Relaxed point defects in AlIn3N4 (Pmn21)

Each is one defect in a periodic cell, named by the atoms that it adds and removes. Nearby atoms may have rearranged, and its site needn't be the most stable one. Unless it was free, the lattice is the bulk crystal's, which may come from another functional.

One Al vacancy (Al7In24N32, net moment 1 μB), relaxed in r2SCAN:
63
Lattice="-6.8504 -5.9345 5.5459 -6.8504 5.9345 5.5459 -27.4016 0 11.0917" pbc="T T T"
N -3.465 -0.805 2.209
Al -3.45 1.014 2.769
N -10.238 1.062 4.66
N -8.641 -1.998 4.9
In -8.42 1.912 5.444
In -8.606 -3.99 5.495
In -10.322 -0.935 5.498
Al -6.86 4.93 5.532
N -13.683 -1.025 7.418
N -11.857 -4.026 7.673
N -17.08 -0.789 7.711
N -10.265 -0.756 7.686
N -15.574 1.909 7.654
N -11.856 1.968 7.749
In -15.383 -1.946 8.331
In -11.963 -1.949 8.3
In -13.723 0.948 8.286
Al -17.133 1.009 8.293
Al -10.277 1.039 8.305
In -13.728 -4.936 8.377
In -15.464 3.979 8.354
In -12.064 4.037 8.405
N -17.181 0.976 10.179
N -22.097 -1.865 10.349
N -20.565 0.779 10.426
N -19.046 4.034 10.425
N -19.003 -1.91 10.498
N -15.29 -1.892 10.496
N -13.724 0.785 10.456
In -22.294 -3.919 11.036
In -23.972 -0.919 11.011
In -18.858 1.973 11.042
In -18.836 -3.977 11.107
Al -20.565 -0.995 11.085
In -17.147 -0.945 11.113
In -22.261 1.962 11.065
Al -20.568 4.931 11.074
N -27.417 -1.034 12.963
N -20.592 -0.971 13.011
N -25.557 -4.047 13.177
N -23.984 -0.776 13.178
N -29.271 1.877 13.239
N -22.426 1.924 13.228
N -25.551 1.856 13.296
In -29.076 3.979 13.663
In -27.372 -5.032 13.808
In -29.127 -1.987 13.816
In -25.677 -1.963 13.801
In -27.424 0.911 13.871
Al -23.97 0.988 13.856
In -25.559 3.907 13.908
N -30.865 -4.835 15.741
N -30.902 1.059 15.748
N -28.979 -1.902 15.991
N -27.423 0.806 16.04
N -32.69 4.037 16.009
N -32.755 -1.806 16.323
In -32.719 1.896 16.548
In -32.606 -3.995 16.694
In -30.749 -0.874 16.659
N -33.563 -0.848 16.979
N -33.983 -1.09 18.296
N -36.079 1.863 18.731
